Relaxed point defects in Zn5Mg3Pt4O16 (P2)

Each is one defect in a periodic cell, named by the atoms that it adds and removes. Nearby atoms may have rearranged, and its site needn't be the most stable one. Unless it was free, the lattice is the bulk crystal's, which may come from another functional.

One O vacancy (Mg12O63Pt16Zn20, charge +2), loosely relaxed in r2SCAN:
111
Lattice="0 12.0089 0 -6.0161 6.0045 -8.5191 -6.0395 6.0045 8.5147" pbc="T T T"
Zn -5.99 7.351 -8.477
O -6.103 7.557 -6.419
Pt -7.473 9.015 -6.383
Mg -7.475 12.024 -6.381
O -6.127 13.55 -6.443
Pt -7.495 15.02 -6.39
Mg -7.466 18.012 -6.376
O -6.105 10.486 -6.305
O -6.117 16.487 -6.318
Zn -4.486 7.484 -5.341
Zn -4.533 13.537 -5.335
O -7.508 9.153 -4.361
O -7.541 15.158 -4.365
Pt -9.017 10.542 -4.256
Mg -6.03 10.618 -4.258
Pt -3.014 10.557 -4.265
O -7.572 11.934 -4.336
Mg -6.027 16.582 -4.269
O -7.566 17.924 -4.329
O -4.484 5.928 -4.19
O -4.46 11.94 -4.188
O -4.502 15.165 -4.158
O -4.479 9.145 -4.145
Zn -7.535 13.522 -3.205
Zn -7.541 19.51 -3.201
O -3.134 4.495 -2.239
O -9.159 10.482 -2.235
O -5.916 10.487 -2.217
O -3.138 10.519 -2.233
O -9.189 16.493 -2.247
O -5.924 16.488 -2.218
Mg -4.579 6.006 -2.128
O -5.921 7.554 -2.089
Pt -4.549 9.013 -2.14
Mg -4.58 12.019 -2.122
O -5.926 13.556 -2.082
Pt -4.562 15.027 -2.131
O -3.149 7.515 -2.034
O -9.173 13.513 -2.031
O -3.15 13.531 -2.017
O -9.184 19.525 -2.021
Zn -7.51 10.481 -1.085
Zn -1.498 10.501 -1.058
Zn -7.533 16.447 -1.138
Zn -1.504 4.521 -1.04
O -4.477 6.075 -0.07
O -4.501 8.887 -0.146
O -10.481 12.057 -0.087
O -4.462 12.085 -0.07
O -10.517 14.864 -0.113
O -4.502 14.888 -0.103
O -10.499 18.071 -0.094
O -10.529 20.873 -0.11
Zn -6.03 7.382 -0.026
Zn -0.01 7.378 0.001
Pt -3.025 7.471 -0.003
Zn -6.031 13.378 -0.011
Pt -9.037 13.453 -0.008
Pt -3.016 13.476 0.014
O -7.593 18.071 -0.04
Pt -9.051 19.459 -0.012
O -1.528 2.87 0.112
O -1.582 6.083 0.096
O -7.56 8.854 0.123
O -1.547 8.879 0.109
O -7.586 12.067 0.065
O -1.561 12.093 0.089
O -7.567 14.876 0.115
Zn -4.529 10.501 1.077
Zn -10.574 16.496 1.054
Zn -4.52 16.506 1.085
Zn -10.561 22.488 1.081
Mg -7.487 17.966 1.9
O -2.898 7.528 2.021
O -8.893 13.517 2.017
O -2.866 13.529 2.024
O -8.893 19.476 2.043
O -6.179 7.478 2.118
Pt -7.507 8.987 2.132
Mg -7.469 11.999 2.111
O -6.136 13.558 2.077
Pt -7.506 15.016 2.132
O -2.876 4.488 2.237
O -8.904 10.495 2.223
O -6.135 10.46 2.189
O -2.888 10.505 2.231
O -8.902 16.517 2.237
O -6.161 16.511 2.251
Zn -4.523 7.499 3.201
Zn -4.502 13.471 3.168
O -7.56 9.176 4.154
Pt -9.051 10.575 4.246
Mg -6.025 10.593 4.236
O -7.574 11.934 4.168
O -7.542 15.173 4.156
Mg -5.905 16.401 4.245
O -4.522 5.877 4.314
Pt -3.026 10.549 4.252
O -4.501 11.913 4.324
O -4.524 9.14 4.358
O -4.442 15.083 4.36
Zn -7.543 13.504 5.324
Zn -7.533 8.002 5.663
O -5.969 10.446 6.302
O -5.964 16.485 6.274
Mg -4.579 5.98 6.378
Pt -4.559 9.002 6.384
Mg -4.608 11.999 6.376
O -5.939 13.54 6.438
Pt -4.562 15.004 6.388
O -5.915 7.517 6.458

One O vacancy (Mg12O63Pt16Zn20, charge +1, atomic moments summing to 0.8 μB), loosely relaxed in r2SCAN:
111
Lattice="0 12.0089 0 -6.0161 6.0045 -8.5191 -6.0395 6.0045 8.5147" pbc="T T T"
Zn -5.991 7.351 -8.472
O -6.116 7.543 -6.428
Pt -7.484 9.017 -6.385
Mg -7.469 12.02 -6.381
O -6.123 13.552 -6.441
Pt -7.497 15.02 -6.388
Mg -7.466 18.013 -6.383
O -6.111 10.488 -6.318
O -6.117 16.485 -6.319
Zn -4.498 7.499 -5.326
Zn -4.525 13.521 -5.323
O -7.523 9.16 -4.363
O -7.538 15.156 -4.362
Pt -3.016 4.562 -4.266
Pt -9.025 10.543 -4.257
Mg -6.001 10.596 -4.268
O -7.563 11.923 -4.334
Mg -6.027 16.583 -4.268
O -7.567 17.924 -4.331
O -4.488 5.916 -4.192
O -4.557 9.102 -4.153
O -4.455 11.943 -4.189
O -4.507 15.162 -4.156
Zn -7.53 7.509 -3.206
Zn -7.529 13.513 -3.207
O -3.138 4.494 -2.238
Pt -4.541 9.02 -2.154
O -9.164 10.484 -2.236
O -5.921 10.486 -2.214
O -3.133 10.515 -2.24
O -9.184 16.499 -2.245
O -5.928 16.489 -2.214
Mg -4.583 6.014 -2.135
O -5.924 7.554 -2.085
Mg -4.573 12.009 -2.137
O -5.926 13.553 -2.08
Pt -4.563 15.026 -2.129
O -3.148 7.516 -2.029
O -9.17 13.512 -2.035
O -3.15 13.534 -2.017
O -9.181 19.522 -2.028
Zn -7.512 10.484 -1.088
Zn -1.511 10.493 -1.072
Zn -7.534 16.46 -1.12
Zn -1.505 4.518 -1.044
O -4.472 6.075 -0.075
O -4.495 8.885 -0.124
O -10.48 12.056 -0.089
O -4.46 12.08 -0.078
O -10.516 14.87 -0.114
O -4.504 14.89 -0.103
O -10.494 18.069 -0.092
O -10.53 20.876 -0.112
Zn -6.022 7.392 -0.022
Zn -0.005 7.374 0.003
Pt -3.021 7.472 -0.001
Zn -6.031 13.372 -0.006
Pt -9.036 13.458 -0.01
Pt -3.02 13.476 0.013
O -7.591 18.081 -0.022
Pt -9.05 19.466 -0.014
O -1.529 2.867 0.108
O -1.575 6.079 0.093
O -7.562 8.86 0.12
O -1.54 8.877 0.112
O -7.591 12.062 0.07
O -1.567 12.085 0.079
O -7.565 14.875 0.108
Zn -4.527 10.496 1.072
Zn -10.555 16.494 1.076
Zn -4.524 16.509 1.085
Zn -10.558 22.492 1.079
Mg -7.495 17.966 1.937
O -2.893 7.524 2.026
O -8.9 13.516 2.015
O -2.872 13.523 2.025
O -8.898 19.489 2.035
O -6.179 7.481 2.121
Pt -7.51 8.993 2.128
Mg -7.473 12.004 2.118
O -6.13 13.544 2.076
Pt -7.508 15.011 2.132
O -2.882 4.498 2.237
O -8.906 10.498 2.226
O -6.132 10.464 2.193
O -2.887 10.507 2.233
O -8.889 16.527 2.22
O -6.15 16.512 2.24
Zn -4.524 7.497 3.198
Zn -4.511 13.479 3.175
O -7.552 9.17 4.156
Mg -6.025 10.593 4.237
O -7.573 11.928 4.174
O -7.524 15.165 4.153
Mg -5.942 16.429 4.247
O -4.53 5.887 4.32
Pt -3.023 10.545 4.254
O -4.499 11.913 4.328
Pt -8.991 16.61 4.255
O -4.523 9.141 4.357
O -4.461 15.099 4.359
Zn -7.552 13.513 5.316
Zn -7.533 7.963 5.639
O -5.965 10.446 6.302
O -5.958 16.484 6.285
Mg -4.579 5.981 6.381
Pt -4.549 9.004 6.385
Mg -4.606 12.001 6.379
O -5.942 13.54 6.436
Pt -4.561 15.003 6.386
O -5.912 7.521 6.456

One Mg vacancy (Mg11O64Pt16Zn20, charge -1, atomic moments summing to 0.9 μB), loosely relaxed in r2SCAN:
111
Lattice="0 12.0089 0 -6.0161 6.0045 -8.5191 -6.0395 6.0045 8.5147" pbc="T T T"
O -6.12 7.546 -6.438
Pt -7.495 9.015 -6.393
Mg -7.47 12.013 -6.39
O -6.121 13.542 -6.444
Pt -7.492 15.015 -6.385
Mg -7.455 18.017 -6.391
O -6.119 10.487 -6.317
O -6.111 16.484 -6.323
Zn -4.481 7.497 -5.338
Zn -4.506 13.519 -5.326
O -7.543 9.153 -4.365
O -7.534 15.148 -4.358
Mg -6.025 10.58 -4.265
Pt -3.013 10.551 -4.263
O -7.561 11.925 -4.337
Pt -9.031 16.554 -4.26
Mg -6.013 16.574 -4.267
O -7.548 17.922 -4.335
O -4.485 5.919 -4.197
O -4.51 9.151 -4.167
O -4.489 11.923 -4.192
O -4.505 15.153 -4.173
Zn -7.523 13.5 -3.166
Zn -7.536 19.515 -3.207
O -9.183 10.503 -2.253
O -3.15 4.501 -2.247
O -5.933 10.476 -2.215
O -3.149 10.5 -2.237
O -9.168 16.51 -2.236
O -5.931 16.48 -2.208
Mg -4.58 6.001 -2.14
O -5.931 7.539 -2.085
Pt -4.556 9.009 -2.141
Mg -4.589 12.014 -2.133
O -5.918 13.544 -2.06
Pt -4.551 15.009 -2.137
O -3.161 7.516 -2.02
O -9.176 13.515 -2.03
O -3.142 13.517 -2.037
O -9.178 19.528 -2.038
Zn -1.499 4.498 -1.117
Zn -7.541 10.476 -1.093
Zn -1.504 10.495 -1.079
Zn -7.523 16.474 -1.073
O -4.466 6.057 -0.082
O -4.499 8.861 -0.126
O -10.486 12.069 -0.084
O -7.615 12.097 -0.09
O -4.431 12.052 -0.087
O -10.525 14.88 -0.106
O -4.499 14.863 -0.123
O -10.492 18.075 -0.085
O -10.526 20.884 -0.119
Zn -6.033 7.365 0
Zn -0.004 7.369 -0.001
Pt -3.022 7.458 -0.001
Zn -12.044 13.384 -0.002
Pt -9.026 13.458 0.007
Pt -3.011 13.472 -0.011
Pt -9.048 19.475 -0.008
O -1.536 2.879 0.104
O -1.57 6.063 0.077
O -7.566 8.875 0.103
O -1.544 8.875 0.111
O -1.556 12.077 0.074
Zn -6.047 13.251 0.118
O -7.556 14.868 0.112
O -7.603 18.073 0.07
Zn -10.526 10.5 1.081
Zn -4.525 10.477 1.068
Zn -10.554 16.489 1.076
Zn -4.549 16.468 1.072
O -2.886 7.517 2.029
O -2.872 13.518 2.018
O -8.948 13.606 1.996
O -8.918 19.536 2.015
O -6.144 7.543 2.07
Pt -7.498 9.044 2.128
O -6.048 13.675 2.062
Pt -7.501 14.994 2.126
Mg -7.491 18.021 2.126
O -2.89 4.501 2.223
O -8.945 10.429 2.25
O -6.045 10.365 2.199
O -2.87 10.507 2.235
O -8.917 16.503 2.232
O -6.141 16.492 2.2
Zn -4.54 7.535 3.192
Zn -4.522 13.516 3.201
O -7.534 9.171 4.149
Pt -3.027 4.553 4.25
Pt -9.03 10.569 4.236
Mg -6.055 10.66 4.177
O -7.55 15.161 4.158
Mg -6.038 16.591 4.249
O -7.578 17.932 4.182
O -4.501 5.928 4.32
O -4.473 11.935 4.33
O -4.521 9.167 4.362
O -7.593 11.903 4.353
O -4.523 15.167 4.358
Zn -7.541 7.53 5.301
Zn -7.562 13.533 5.324
O -5.932 10.485 6.296
O -5.946 16.493 6.308
Mg -4.59 6.015 6.381
O -5.939 7.55 6.432
Pt -4.561 9.018 6.383
Mg -4.598 12.012 6.378
O -5.942 13.556 6.441
Pt -4.567 15.021 6.38

One Zn vacancy (Mg12O64Pt16Zn19, charge -2), loosely relaxed in r2SCAN:
111
Lattice="0 12.0089 0 -6.0161 6.0045 -8.5191 -6.0395 6.0045 8.5147" pbc="T T T"
Mg -7.376 18.044 -6.471
Pt -7.471 8.999 -6.396
Mg -7.465 11.999 -6.395
O -6.119 13.535 -6.433
Pt -7.488 15.012 -6.38
O -6.139 7.548 -6.27
O -6.101 10.487 -6.319
O -6.092 16.459 -6.308
Zn -4.507 7.518 -5.334
Zn -4.509 13.514 -5.321
O -7.529 9.155 -4.352
O -7.53 15.151 -4.352
Mg -6.026 10.571 -4.268
Pt -3.011 10.554 -4.263
O -7.562 11.921 -4.335
Pt -9.03 16.552 -4.257
Mg -6.019 16.594 -4.265
O -7.557 17.915 -4.343
O -4.472 5.921 -4.181
O -4.489 11.923 -4.188
O -4.502 15.16 -4.166
O -4.502 9.16 -4.15
Zn -7.519 7.506 -3.235
Zn -7.559 13.506 -3.186
O -9.187 10.503 -2.252
O -3.141 4.501 -2.234
O -5.938 10.485 -2.205
O -3.15 10.505 -2.243
O -9.167 16.518 -2.226
O -5.931 16.495 -2.206
Mg -4.576 6.009 -2.135
O -5.925 7.542 -2.08
Pt -4.553 9.019 -2.132
Mg -4.581 12.015 -2.126
O -5.929 13.551 -2.09
Pt -4.549 15.019 -2.134
O -3.144 7.521 -2.029
O -9.188 13.51 -2.03
O -3.153 13.522 -2.038
O -9.168 19.521 -2.036
Zn -7.558 10.513 -1.081
Zn -1.495 10.533 -1.063
Zn -7.541 16.49 -1.078
Zn -1.488 4.429 -1.046
O -4.462 6.073 -0.087
O -4.495 8.876 -0.107
O -10.399 12.006 -0.105
O -4.47 12.074 -0.087
O -10.479 14.895 -0.132
O -4.497 14.892 -0.121
O -10.487 18.079 -0.08
O -10.528 20.871 -0.125
Zn -6.026 7.375 -0.004
Pt -3.011 7.466 0
Zn -6.026 13.385 -0.004
Pt -9.069 13.462 -0.003
Pt -2.984 13.462 -0.008
Pt -9.041 19.475 -0.009
O -1.575 2.886 0.127
O -1.565 6.07 0.071
O -7.559 8.877 0.099
O -1.525 8.864 0.116
O -1.65 12.009 0.095
O -7.582 12.075 0.079
O -7.557 14.892 0.113
O -7.59 18.082 0.078
Zn -10.563 16.439 1.039
Zn -10.554 10.532 1.055
Zn -4.495 10.513 1.074
Zn -4.51 16.492 1.069
O -2.885 7.514 2.027
O -8.898 13.523 2.028
O -2.865 13.512 2.02
O -8.909 19.531 2.02
O -6.128 7.542 2.072
Pt -7.499 9.019 2.124
Mg -7.47 12.015 2.117
O -6.124 13.551 2.083
Pt -7.502 15.021 2.127
Mg -7.475 18.018 2.126
O -2.884 4.512 2.217
O -8.9 10.507 2.234
O -6.114 10.485 2.197
O -2.865 10.504 2.244
O -8.91 16.512 2.225
O -6.12 16.495 2.197
Zn -4.533 7.507 3.225
Zn -4.493 13.506 3.178
O -7.549 9.16 4.142
Pt -3.022 4.542 4.248
O -7.563 11.924 4.178
O -7.548 15.16 4.159
O -7.579 17.93 4.171
O -4.495 5.907 4.334
O -4.523 9.155 4.345
Pt -9.04 10.554 4.255
Mg -6.026 10.571 4.259
O -4.491 11.921 4.326
O -4.522 15.151 4.344
Mg -6.032 16.594 4.256
Zn -7.543 7.517 5.324
Zn -7.542 13.514 5.313
O -5.915 7.548 6.267
O -5.95 10.486 6.311
O -5.959 16.458 6.299
Pt -4.581 8.998 6.391
Mg -4.586 11.997 6.386
O -5.934 13.534 6.426
Pt -4.562 15.011 6.371
Mg -4.676 6.035 6.462
Zn -6.038 13.369 8.513

One Pt vacancy (Mg12O64Pt15Zn20, charge -4), loosely relaxed in r2SCAN:
111
Lattice="0 12.0089 0 -6.0161 6.0045 -8.5191 -6.0395 6.0045 8.5147" pbc="T T T"
O -6.122 7.549 -6.363
Pt -7.488 9.015 -6.383
Mg -7.472 12.011 -6.385
O -6.13 13.552 -6.433
Pt -7.508 15.024 -6.386
Mg -7.446 18.024 -6.408
O -6.115 10.495 -6.303
O -6.132 16.471 -6.275
Zn -4.415 7.533 -5.358
Zn -4.516 13.517 -5.32
O -7.528 9.154 -4.351
O -7.534 15.177 -4.374
Mg -6.019 10.592 -4.271
Pt -3.011 10.565 -4.253
O -7.559 11.923 -4.343
Mg -6.026 16.596 -4.252
O -7.556 17.945 -4.339
Pt -3.006 4.545 -4.248
O -4.486 5.917 -4.181
O -4.489 11.941 -4.185
O -4.517 15.159 -4.171
O -4.511 9.173 -4.149
Zn -7.529 7.512 -3.204
Zn -7.63 13.538 -3.164
O -9.157 10.466 -2.262
O -3.138 4.502 -2.212
O -5.912 10.467 -2.249
O -3.13 10.515 -2.219
O -9.224 13.564 -2.181
O -5.925 13.554 -2.159
O -9.162 16.53 -2.248
O -5.93 16.499 -2.219
Mg -4.574 6.006 -2.138
O -5.916 7.548 -2.089
Pt -4.537 9.019 -2.137
Mg -4.599 12.019 -2.116
Pt -4.556 15.019 -2.139
O -3.138 7.51 -2.028
Mg -10.505 12.059 -2.032
O -3.148 13.52 -2.033
O -9.17 19.508 -2.033
Zn -1.455 4.45 -1.053
Zn -7.516 10.479 -1.088
Zn -1.404 10.567 -1.055
Zn -7.544 16.435 -1.042
O -10.703 14.992 -0.163
O -4.459 6.07 -0.089
O -4.496 8.885 -0.109
O -10.727 11.832 -0.128
O -4.48 12.118 -0.094
Zn -6.301 13.382 -0.117
O -4.497 14.872 -0.132
O -10.502 18.083 -0.081
O -10.535 20.837 -0.124
Zn -6.021 7.368 0.006
Zn -0.01 7.368 -0.011
Pt -3.016 7.472 -0.003
Pt -3.015 13.48 -0.003
Pt -9.043 19.457 -0.005
O -1.534 2.863 0.13
O -1.572 6.07 0.085
O -7.552 8.829 0.116
O -1.536 8.886 0.105
O -7.361 11.834 0.122
O -1.551 12.118 0.09
Zn -11.784 13.382 0.109
O -7.583 18.083 0.072
O -7.378 14.995 0.156
Zn -10.541 16.436 1.033
Zn -4.574 16.46 1.05
Zn -4.624 10.567 1.051
Zn -10.567 22.488 1.081
O -2.893 7.512 2.023
Mg -7.579 12.06 2.026
O -2.882 13.522 2.029
O -8.916 19.511 2.023
O -6.12 7.536 2.093
Pt -7.502 9.004 2.141
O -6.15 13.552 2.099
Pt -7.518 15.017 2.123
Mg -7.467 18.002 2.12
O -2.891 4.504 2.209
O -2.899 10.517 2.214
O -8.863 13.563 2.173
O -8.923 16.534 2.238
O -6.102 16.526 2.209
O -8.927 10.468 2.254
O -6.125 10.453 2.268
Zn -4.513 7.512 3.247
Zn -4.558 13.507 3.162
Pt -3.023 4.545 4.245
O -7.555 9.139 4.169
Pt -3.018 10.566 4.248
O -7.564 11.896 4.195
O -7.569 15.174 4.188
Mg -6.034 16.582 4.237
O -7.573 17.939 4.18
O -4.504 5.892 4.316
O -4.499 9.168 4.327
Mg -6.035 10.577 4.274
O -4.496 11.934 4.329
O -4.513 15.144 4.342
Zn -7.51 7.502 5.348
Zn -7.557 13.517 5.263
O -5.943 16.458 6.243
O -5.966 10.521 6.302
O -5.92 7.549 6.415
Pt -4.555 9.014 6.394
Mg -4.602 11.997 6.39
O -5.949 13.541 6.418
Pt -4.566 15.007 6.37

One Pt vacancy (Mg12O64Pt15Zn20, charge -3, atomic moments summing to 0.9 μB), loosely relaxed in r2SCAN:
111
Lattice="0 12.0089 0 -6.0161 6.0045 -8.5191 -6.0395 6.0045 8.5147" pbc="T T T"
O -6.124 7.551 -6.374
Pt -7.493 9.017 -6.385
Mg -7.473 12.014 -6.386
O -6.133 13.555 -6.431
Pt -7.512 15.027 -6.377
Mg -7.455 18.023 -6.404
O -6.115 10.493 -6.309
O -6.136 16.473 -6.277
Zn -4.44 7.529 -5.349
Zn -4.516 13.519 -5.32
O -7.531 9.155 -4.354
O -7.541 15.175 -4.364
Mg -6.018 10.59 -4.27
O -7.56 11.925 -4.339
Mg -6.027 16.595 -4.253
O -7.563 17.94 -4.337
Pt -3.006 4.545 -4.25
O -4.485 5.92 -4.186
O -4.504 9.171 -4.158
O -4.482 11.936 -4.187
O -4.514 15.16 -4.168
Zn -7.529 7.514 -3.204
Zn -7.607 13.533 -3.173
O -9.154 10.467 -2.26
O -3.139 4.505 -2.216
O -5.909 10.468 -2.247
O -3.124 10.515 -2.23
O -9.224 13.583 -2.184
O -9.162 16.521 -2.234
O -5.93 16.497 -2.213
Mg -4.573 6.009 -2.138
O -5.914 7.55 -2.092
Pt -4.533 9.022 -2.145
Mg -4.59 12.018 -2.119
O -5.924 13.555 -2.149
Pt -4.552 15.02 -2.137
O -3.135 7.512 -2.028
Mg -10.515 12.038 -2.029
O -3.144 13.524 -2.032
O -9.169 19.507 -2.032
Zn -1.467 4.458 -1.061
Zn -7.51 10.479 -1.083
Zn -1.412 10.56 -1.051
Zn -7.536 16.452 -1.049
O -10.688 14.988 -0.167
O -4.461 6.07 -0.087
O -4.494 8.884 -0.117
O -10.699 11.855 -0.118
O -4.475 12.118 -0.093
Zn -6.274 13.363 -0.114
O -4.503 14.876 -0.129
O -10.504 18.078 -0.084
O -10.531 20.835 -0.124
Zn -6.022 7.373 0.001
Zn -0.009 7.373 -0.005
Pt -3.015 7.47 -0.003
Pt -3.015 13.484 -0.003
Pt -9.043 19.453 -0.005
O -1.529 2.868 0.126
O -1.57 6.071 0.082
O -7.556 8.827 0.116
O -1.538 8.886 0.113
O -7.39 11.855 0.113
O -1.556 12.119 0.089
Zn -11.812 13.364 0.106
O -7.581 18.078 0.076
O -7.396 14.989 0.159
Zn -4.616 10.56 1.048
Zn -10.548 16.453 1.04
Zn -4.561 16.468 1.056
Zn -10.572 22.489 1.077
O -2.896 7.514 2.023
Mg -7.57 12.04 2.023
O -2.886 13.527 2.027
O -8.917 19.51 2.023
O -6.123 7.535 2.09
Pt -7.505 9.004 2.14
O -6.156 13.546 2.089
Pt -7.518 15.009 2.103
Mg -7.469 18.006 2.123
O -2.89 4.507 2.212
O -2.905 10.516 2.225
O -8.862 13.584 2.178
O -8.923 16.524 2.225
O -6.116 16.5 2.208
O -8.929 10.469 2.252
O -6.124 10.452 2.26
Zn -4.521 7.515 3.234
Zn -4.558 13.511 3.164
Pt -3.023 4.546 4.247
O -7.555 9.144 4.168
O -7.573 11.91 4.185
O -7.559 15.166 4.157
Mg -6.029 16.588 4.245
O -7.569 17.94 4.181
O -4.496 5.905 4.326
Mg -6.04 10.583 4.266
Pt -3.026 10.564 4.257
O -4.5 11.934 4.329
O -4.513 15.148 4.344
Pt -9.042 16.567 4.253
O -4.509 9.161 4.357
Zn -7.51 7.507 5.347
Zn -7.547 13.52 5.277
O -5.951 10.494 6.302
O -5.944 16.456 6.25
O -5.914 7.541 6.425
Pt -4.55 9.001 6.411
Mg -4.6 12.001 6.387
O -5.946 13.54 6.422
Pt -4.562 15.007 6.371

One interstitial O atom (Mg12O65Pt16Zn20, charge -2), loosely relaxed in r2SCAN:
113
Lattice="0 12.0089 0 -6.0161 6.0045 -8.5191 -6.0395 6.0045 8.5147" pbc="T T T"
Zn -6.008 13.326 -8.499
O -6.02 7.427 -6.826
Pt -7.313 8.89 -6.441
O -6.111 13.507 -6.403
Pt -7.469 14.991 -6.373
Mg -7.427 18.006 -6.438
O -6.021 10.425 -6.293
Mg -7.416 11.926 -6.302
O -6.101 16.473 -6.327
Zn -4.683 7.559 -5.323
Zn -4.494 13.478 -5.303
O -6.475 8.375 -4.745
O -7.53 15.162 -4.353
Mg -6.024 16.605 -4.265
O -7.57 17.919 -4.34
O -4.5 5.935 -4.199
O -7.517 11.903 -4.247
O -4.464 11.884 -4.187
O -4.511 15.167 -4.171
O -4.293 9.153 -4.075
Mg -6.057 10.333 -4.135
Pt -9.05 10.593 -4.089
Zn -7.471 7.584 -3.233
O -7.7 9.522 -3.17
Zn -7.52 13.515 -3.192
O -3.145 4.525 -2.277
O -9.172 16.525 -2.272
O -3.062 10.524 -2.232
Mg -4.518 12.037 -2.152
O -5.934 16.51 -2.208
Mg -4.556 6.011 -2.122
Pt -4.435 9.008 -2.077
O -9.436 10.669 -2.123
O -9.208 13.552 -2.091
O -5.904 13.566 -2.086
O -3.151 13.557 -2.058
Pt -4.551 15.045 -2.14
O -5.83 7.544 -2.006
O -3.077 7.454 -1.993
O -5.719 10.519 -2.048
O -9.24 19.522 -2.009
Zn -7.556 10.406 -1.292
Zn -1.501 4.522 -1.128
Zn -1.495 10.45 -1.051
Zn -7.534 16.5 -1.089
O -10.53 12.098 -0.172
O -10.515 14.925 -0.185
O -4.432 8.843 -0.055
O -4.45 12.074 -0.085
Pt -9.073 13.472 -0.055
O -4.513 14.89 -0.115
O -10.488 18.052 -0.091
O -10.566 20.874 -0.082
O -1.681 2.975 0.034
O -4.412 6.016 -0.023
Zn -6.011 7.366 -0.015
Pt -2.974 7.416 0.037
O -7.635 12.05 -0.005
O -1.619 12.056 0.022
Zn -6.049 13.324 -0.035
Pt -3.036 13.49 -0.022
Pt -9.063 19.476 -0.012
O -1.541 6.016 0.138
O -1.498 8.835 0.131
O -7.594 8.881 0.076
O -7.573 14.87 0.077
O -7.606 18.083 0.055
Zn -4.52 10.498 1.049
Zn -10.564 10.553 1.014
Zn -10.513 16.478 1.074
Zn -4.386 4.447 1.173
O -6.143 7.582 2.019
O -8.943 13.539 1.98
O -6.117 13.538 2.048
O -2.832 13.488 1.994
O -8.902 19.534 2.025
O -2.842 7.477 2.059
Pt -7.519 9.041 2.083
O -6.139 10.514 2.146
Mg -7.51 12.029 2.06
Pt -7.496 15.008 2.098
Mg -7.447 18.026 2.097
O -8.933 10.528 2.194
O -2.858 10.489 2.206
O -8.872 16.518 2.225
O -6.099 16.469 2.162
O -2.75 4.364 2.4
Zn -4.537 7.554 3.135
Zn -4.48 13.566 3.174
O -7.551 9.199 4.11
O -7.587 11.95 4.124
O -7.491 15.158 4.128
O -7.524 17.988 4.128
O -4.584 5.963 4.189
Pt -9.064 10.582 4.217
Mg -6.038 10.626 4.194
Pt -3.014 10.563 4.223
Mg -6.026 16.597 4.207
O -4.55 9.186 4.296
O -4.484 11.945 4.28
Pt -8.977 16.577 4.261
O -4.534 15.178 4.403
Zn -7.6 19.568 5.226
Zn -7.539 13.518 5.29
O -5.951 10.529 6.249
Mg -4.711 6.101 6.272
O -5.991 7.628 6.347
Pt -4.572 9.059 6.325
O -6.013 16.507 6.277
Mg -4.59 12.03 6.354
O -5.957 13.513 6.438
Pt -4.627 15.041 6.418
Zn -6.127 7.38 8.3

One interstitial O atom (Mg12O65Pt16Zn20, charge -1, atomic moments summing to 0.9 μB), loosely relaxed in r2SCAN:
113
Lattice="0 12.0089 0 -6.0161 6.0045 -8.5191 -6.0395 6.0045 8.5147" pbc="T T T"
Zn -6.008 13.343 -8.505
O -6.016 7.455 -6.721
Pt -7.357 8.924 -6.456
O -6.112 13.516 -6.417
Pt -7.476 14.995 -6.385
Mg -7.436 18 -6.43
O -6.044 10.44 -6.304
Mg -7.428 11.952 -6.336
O -6.104 16.473 -6.328
Zn -4.613 7.558 -5.32
Zn -4.497 13.494 -5.312
O -6.631 8.448 -4.714
O -7.533 15.153 -4.363
O -7.528 11.908 -4.277
Mg -6.021 16.589 -4.27
O -7.567 17.9 -4.345
O -4.503 5.939 -4.201
Mg -6.024 10.441 -4.177
O -4.467 11.897 -4.191
O -4.507 15.167 -4.172
O -4.349 9.159 -4.108
Pt -9.055 10.594 -4.146
O -7.705 9.457 -3.346
Zn -7.52 13.517 -3.196
Zn -7.514 19.48 -3.158
O -3.145 4.523 -2.271
O -9.17 16.518 -2.267
O -3.084 10.513 -2.235
O -5.932 16.502 -2.212
Mg -4.563 6.009 -2.127
Pt -4.475 9.011 -2.095
O -5.775 10.527 -2.087
O -9.337 10.632 -2.146
Mg -4.524 12.036 -2.147
O -9.195 13.544 -2.076
O -5.905 13.562 -2.09
O -3.144 13.551 -2.055
Pt -4.546 15.039 -2.143
O -5.86 7.537 -2.019
O -3.102 7.479 -2.011
O -9.223 19.507 -2.009
Zn -7.531 10.447 -1.219
Zn -1.501 4.52 -1.127
Zn -1.486 10.468 -1.067
Zn -7.531 16.494 -1.09
O -10.519 14.909 -0.169
O -4.452 8.855 -0.081
O -10.513 12.09 -0.149
O -4.445 12.074 -0.088
O -4.504 14.886 -0.12
O -10.488 18.058 -0.088
O -10.553 20.876 -0.095
O -1.644 2.954 0.041
O -4.423 6.031 -0.042
Zn -6.013 7.363 -0.007
Pt -2.985 7.435 0.019
O -7.619 12.062 0.017
O -1.59 12.07 0.032
Zn -6.038 13.34 -0.032
Pt -9.063 13.472 -0.043
Pt -3.025 13.484 -0.025
Pt -9.058 19.475 -0.008
O -1.549 6.035 0.114
O -1.507 8.85 0.117
O -7.586 8.881 0.077
O -7.567 14.873 0.085
O -7.604 18.08 0.058
Zn -10.56 10.535 1.029
Zn -4.431 4.456 1.138
Zn -4.521 10.498 1.053
Zn -10.517 16.483 1.071
O -2.853 7.484 2.042
O -6.142 7.576 2.031
O -8.926 13.539 1.99
O -2.834 13.494 1.995
O -8.902 19.535 2.023
Pt -7.517 9.039 2.091
Mg -7.496 12.029 2.078
O -6.115 13.544 2.05
Pt -7.492 15.014 2.106
Mg -7.454 18.025 2.105
O -8.925 10.528 2.2
O -6.135 10.508 2.156
O -2.865 10.488 2.209
O -8.879 16.517 2.226
O -6.103 16.478 2.171
O -2.782 4.39 2.352
Zn -4.535 7.545 3.143
Zn -4.488 13.55 3.171
O -7.554 9.191 4.118
O -7.582 11.946 4.139
O -7.503 15.16 4.135
O -7.533 17.971 4.143
O -4.558 5.951 4.216
Pt -3.019 10.549 4.229
Pt -9.061 10.58 4.223
Mg -6.036 10.615 4.206
Mg -6.027 16.594 4.218
O -4.546 9.173 4.309
O -4.483 11.939 4.29
Pt -8.991 16.573 4.256
O -4.525 15.175 4.387
Zn -7.576 7.547 5.249
Zn -7.538 13.52 5.295
Mg -4.666 6.074 6.308
Pt -4.567 9.045 6.336
O -5.947 10.514 6.261
O -5.973 16.501 6.285
O -5.97 7.6 6.371
Mg -4.594 12.019 6.361
O -5.944 13.533 6.432
Pt -4.593 15.033 6.405
Zn -6.088 7.38 8.357
